Relaxed structures: In0.4375Ga0.5625As/In0.4375Al0.3125Ga0.25P on GaAs0.9375P0.0625(001)

Each layer is strained to the substrate's lattice, and an alloy is one quasirandom cell.

Bulk In0.4375Ga0.5625As, strained in its (001) plane (16 As, 9 Ga and 7 In atoms), relaxed in r2SCAN+rVV10:
32
Lattice="7.9733 0 0 0 7.9733 0 0 0 12.0749" pbc="T T T"
Ga 4.025 4.019 0.822
In 7.936 4.026 0.805
Ga 4.027 7.933 0.826
In 7.939 7.93 0.799
As 2.091 4.091 2.269
As 2.081 7.867 2.288
As 5.897 -0.001 2.402
As 5.88 3.987 2.384
In 2.034 2.004 3.799
Ga 5.925 2.007 3.809
Ga 2.045 5.966 3.794
Ga 5.936 5.967 3.801
As 0.002 5.902 5.15
As 7.865 2.085 5.26
As 3.991 5.979 5.277
As 4.085 1.986 5.386
Ga 4.012 4.017 6.733
Ga 7.929 4.03 6.722
Ga 4.027 7.935 6.742
In 7.937 7.945 6.75
As 1.994 3.989 8.086
As 2.106 0.004 8.188
As 5.957 4.089 8.207
As 5.869 7.874 8.308
In 2.071 2.024 9.784
In 5.919 2.02 9.791
In 2.056 5.955 9.78
Ga 5.917 5.957 9.781
As 7.87 5.975 11.188
As 0.011 1.995 11.313
As 4.092 5.963 11.414
As 3.994 2 11.541

Bulk In0.4375Al0.3125Ga0.25P, strained in its (001) plane (5 Al, 4 Ga, 7 In and 16 P atoms), relaxed in r2SCAN+rVV10:
32
Lattice="7.9733 0 0 0 7.9733 0 0 0 11.2655" pbc="T T T"
Al 0.014 4.034 0.669
Al 3.971 4.031 0.677
In 0.015 7.922 0.677
Al 3.973 7.925 0.685
P 1.992 4.103 1.993
P 5.978 4.083 1.971
P 2.106 7.87 2.111
P 5.872 7.878 2.086
In 2.031 2.035 3.469
In 5.943 2.03 3.469
Al 2.018 5.948 3.464
Ga 5.941 5.943 3.456
P 0.003 5.976 4.723
P 3.969 5.87 4.841
P 0 1.989 4.932
P 3.987 2.101 5.049
In 0.022 4.046 6.362
Ga 3.974 4.044 6.365
In 0.022 7.907 6.364
In 3.967 7.916 6.365
P 5.878 4.097 7.747
P 2.105 4.001 7.833
P 5.981 7.864 7.861
P 1.995 7.967 7.949
Al 2.032 2.027 9.217
In 5.947 2.028 9.206
Ga 2.027 5.95 9.201
Ga 5.944 5.945 9.198
P 7.971 5.868 10.455
P 0.098 2.101 10.586
P 3.986 5.977 10.568
P 3.892 1.992 10.7

A superlattice of the two layers (9 Al, 24 As, 19 Ga, 20 In and 24 P atoms), relaxed in r2SCAN:
96
Lattice="7.9733 0 0 0 7.9733 0 0 0 35.0118" pbc="T T T"
Ga 4.011 4.037 0.778
In 7.943 4.049 0.77
Ga 4.011 7.922 0.795
In 7.944 7.909 0.765
As 2.091 4.094 2.248
As 5.875 4.008 2.339
As 2.076 7.867 2.271
As 5.893 7.959 2.361
In 2.033 2.007 3.775
Ga 5.923 2.011 3.759
Ga 2.045 5.966 3.773
Ga 5.933 5.97 3.78
As 0.001 5.906 5.129
As 7.857 2.087 5.228
As 3.991 5.981 5.26
As 4.09 1.988 5.356
Ga 4.012 4.016 6.715
Ga 7.927 4.03 6.698
Ga 4.027 7.94 6.724
In 7.937 7.95 6.73
As 1.992 3.991 8.07
As 2.105 0.006 8.174
As 5.958 4.091 8.191
As 5.871 7.876 8.294
In 2.072 2.028 9.773
In 5.922 2.023 9.778
In 2.056 5.956 9.772
Ga 5.919 5.958 9.771
As 7.869 5.974 11.189
As 0.012 1.997 11.304
As 4.094 5.962 11.412
As 3.998 2.004 11.53
Ga 4.029 4.015 12.902
In 7.933 4.021 12.883
Ga 4.03 7.94 12.896
In 7.935 7.937 12.872
As 2.092 4.087 14.347
As 2.084 7.873 14.354
As 5.894 0.011 14.482
As 5.881 3.976 14.475
In 2.043 2 15.881
Ga 5.921 2 15.928
Ga 2.05 5.973 15.858
Ga 5.929 5.974 15.872
As 0.006 5.895 17.202
As 7.885 2.078 17.363
As 3.986 5.985 17.354
As 4.068 1.981 17.513
Al 4 4.038 18.828
Al 7.955 4.046 18.791
In 7.958 7.914 18.835
Al 4.002 7.914 18.858
P 1.984 4.085 20.106
P 5.983 4.106 20.149
P 2.1 7.877 20.245
P 5.873 7.857 20.285
In 2.027 2.035 21.622
In 5.945 2.033 21.631
Al 2.016 5.939 21.594
Ga 5.944 5.939 21.657
P 0.02 5.968 22.893
P 3.953 5.865 23.008
P 0.003 1.987 23.097
P 3.983 2.101 23.21
In 0.028 4.039 24.536
Ga 3.967 4.04 24.539
In 0.028 7.904 24.534
In 3.961 7.915 24.534
P 5.879 4.095 25.918
P 2.102 3.995 26.012
P 5.982 7.861 26.034
P 1.994 7.966 26.13
Al 2.028 2.026 27.401
In 5.951 2.027 27.387
Ga 2.024 5.945 27.381
Ga 5.947 5.94 27.378
P 0 5.859 28.649
P 3.984 5.971 28.745
P 0.102 2.111 28.78
P 3.889 1.994 28.877
Al 3.967 4.03 30.128
In 0.024 7.924 30.123
Al 3.968 7.924 30.121
Al 0.021 4.035 30.153
P 5.96 4.079 31.435
P 2.016 4.106 31.487
P 5.869 7.886 31.506
P 2.113 7.862 31.562
In 2.056 2.014 32.94
In 5.918 2.012 32.923
Ga 5.925 5.968 32.887
Al 2.042 5.967 32.957
P 7.947 5.978 34.147
P 7.967 1.994 34.356
P 4.013 5.97 34.361
P 3.994 1.998 34.567
